Relaxed crystal structures

WBe2 (Fd-3m), relaxed in PBEsol:
{"group": "Fd-3m", "origin": 2, "cell": {"a": 6.269}, "sites": [["W", "8a", 0.125, 0.125, 0.125], ["Be", "16d", 0.5, 0.5, 0.5]]}

TaBe2 (Fd-3m), relaxed in PBEsol:
{"group": "Fd-3m", "origin": 2, "cell": {"a": 6.474}, "sites": [["Ta", "8a", 0.125, 0.125, 0.125], ["Be", "16d", 0.5, 0.5, 0.5]]}

ReBe2 (Fd-3m), relaxed in PBEsol:
{"group": "Fd-3m", "origin": 2, "cell": {"a": 6.141}, "sites": [["Re", "8a", 0.125, 0.125, 0.125], ["Be", "16d", 0.5, 0.5, 0.5]]}

YRh2 (Fd-3m), relaxed in PBEsol:
{"group": "Fd-3m", "origin": 2, "cell": {"a": 7.444}, "sites": [["Y", "8a", 0.125, 0.125, 0.125], ["Rh", "16d", 0.5, 0.5, 0.5]]}
